Relaxed structures: Cd0.4375Mg0.5625S0.5625Te0.4375/GaSb on InAs(110)

Each layer is strained to the substrate's lattice, and an alloy is one quasirandom cell.

Bulk Cd0.4375Mg0.5625S0.5625Te0.4375, strained in its (110) plane (7 Cd, 9 Mg, 9 S and 7 Te atoms), relaxed in r2SCAN+rVV10:
32
Lattice="8.6069 0 0 0 12.172 0 0 0 8.538" pbc="T T T"
Cd 0.146 6.015 0.905
Cd 4.333 0.323 1.033
Te 6.377 4.52 1.039
S 2.251 4.57 0.993
Te 2.216 10.628 1.027
Te 6.409 10.581 0.978
Mg 8.601 0.053 1.073
Cd 4.18 6.252 1.055
Cd 2.273 3.27 3.228
Cd 6.293 8.968 3.244
Te 0.003 1.626 3.298
S 4.279 1.624 3.301
Te 0.053 7.458 3.295
S 4.24 7.454 3.318
Mg 6.253 3.083 3.415
Cd 2.308 9.124 3.381
Mg 4.129 0.177 5.349
S 6.368 4.623 5.345
S 2.235 4.661 5.428
Mg 4.3 6.039 5.351
S 2.262 10.706 5.384
Te 6.369 10.675 5.437
Mg 0.194 11.993 5.379
Mg 0.002 5.8 5.513
Mg 6.254 3.065 7.232
S 4.244 1.669 7.344
S 0.004 7.483 7.333
S 4.3 7.508 7.347
Cd 2.164 8.962 7.292
Te 0.052 1.682 7.414
Mg 6.445 8.747 7.423
Mg 2.353 3.241 7.455

A superlattice of the two layers (14 Cd, 32 Ga, 18 Mg, 18 S, 32 Sb and 14 Te atoms), relaxed in r2SCAN:
128
Lattice="8.6069 0 0 0 12.172 0 0 0 34.3946" pbc="T T T"
Cd 0.162 5.94 0.932
S 2.215 4.386 1.009
Te 6.411 4.395 1.116
Cd 4.165 6.107 1.08
Te 2.207 10.54 1.102
Te 6.412 10.503 1.08
Mg 8.6 12.15 1.068
Cd 4.326 0.251 1.234
Cd 2.256 3.092 3.285
Cd 6.306 8.714 3.251
Te 8.594 1.461 3.356
Te 0.068 7.245 3.417
S 4.235 7.243 3.407
Cd 2.306 8.918 3.405
S 4.283 1.498 3.504
Mg 6.258 2.939 3.508
S 6.365 4.454 5.447
Mg 4.286 5.866 5.45
S 2.258 10.52 5.417
Te 6.367 10.48 5.429
Mg 0.191 11.8 5.414
S 2.229 4.482 5.501
Mg 4.12 12.154 5.47
Mg 0.003 5.615 5.636
Mg 6.253 2.857 7.306
Cd 2.164 8.798 7.348
S 0.004 7.312 7.433
S 4.305 7.344 7.427
Mg 6.452 8.575 7.437
Te 0.053 1.479 7.462
S 4.244 1.474 7.45
Mg 2.354 3.044 7.501
Cd 0.142 5.847 9.546
Te 6.387 4.326 9.644
S 2.251 4.398 9.555
Te 6.404 10.386 9.55
Te 2.195 10.454 9.633
Cd 4.331 0.127 9.671
Cd 4.197 6.064 9.663
Mg 8.575 12.044 9.67
Cd 2.268 3.088 11.762
Cd 6.303 8.771 11.815
Te 8.601 1.444 11.911
S 4.289 1.458 11.919
S 4.245 7.266 11.933
Mg 6.254 2.929 12.032
Te 0.054 7.259 11.957
Cd 2.306 8.93 11.974
Mg 0.201 11.763 13.948
Mg 4.138 12.138 13.915
S 2.235 4.486 13.951
S 6.355 4.453 13.962
Mg 4.293 5.888 13.983
S 2.276 10.52 13.966
Te 6.372 10.48 14.003
Mg 8.603 5.616 14.19
Mg 6.232 2.928 15.883
Mg 2.361 2.964 15.866
S 4.276 1.41 15.96
Te 0.013 1.476 15.984
S 4.32 7.383 16.002
S 8.597 7.359 16.003
Cd 2.17 8.915 16.046
Mg 6.456 8.665 16.082
Ga 4.327 0.108 18.047
Sb 6.441 4.682 18.047
Sb 2.168 4.693 18.051
Ga 0.003 6.191 18.095
Ga 4.303 6.211 18.113
Sb 6.446 10.695 18.052
Sb 2.157 10.767 18.11
Ga 8.576 0.052 18.231
Sb 4.308 1.702 20.186
Ga 2.158 3.245 20.247
Sb 4.315 7.802 20.238
Sb 8.597 7.814 20.204
Sb 8.603 1.712 20.276
Ga 6.45 3.252 20.252
Ga 2.167 9.32 20.301
Ga 6.44 9.363 20.306
Ga 0.002 0.203 22.443
Ga 4.303 0.191 22.379
Sb 2.15 4.736 22.43
Sb 6.456 4.741 22.429
Ga 0.001 6.271 22.365
Ga 4.302 6.261 22.393
Sb 2.149 10.84 22.449
Sb 6.459 10.847 22.47
Sb 0.004 7.781 24.549
Sb 0.003 1.716 24.602
Sb 4.301 1.71 24.558
Ga 2.154 3.243 24.614
Ga 6.454 3.235 24.599
Sb 4.301 7.781 24.566
Ga 2.154 9.313 24.601
Ga 6.455 9.305 24.61
Ga 0.001 0.181 26.748
Ga 4.305 0.193 26.73
Ga 0.001 6.268 26.719
Ga 4.304 6.281 26.742
Sb 2.157 4.748 26.791
Sb 6.451 4.749 26.762
Sb 2.156 10.834 26.759
Sb 6.453 10.832 26.765
Sb 4.309 1.698 28.915
Sb 8.604 1.707 28.901
Ga 6.455 3.235 28.932
Sb 4.309 7.794 28.91
Sb 8.605 7.8 28.873
Ga 2.156 9.316 28.92
Ga 6.455 9.332 28.938
Ga 2.155 3.222 28.966
Ga 0.011 6.297 31.033
Ga 0.01 0.238 31.082
Ga 4.295 0.192 31.094
Sb 2.145 4.752 31.138
Sb 6.467 4.767 31.087
Ga 4.298 6.261 31.059
Sb 2.14 10.855 31.072
Sb 6.467 10.858 31.102
Ga 2.163 9.238 33.144
Ga 6.464 3.131 33.157
Sb 0.016 7.732 33.227
Sb 4.284 7.722 33.235
Ga 6.442 9.206 33.156
Sb 0.024 1.669 33.282
Sb 4.294 1.687 33.267
Ga 2.16 3.214 33.314
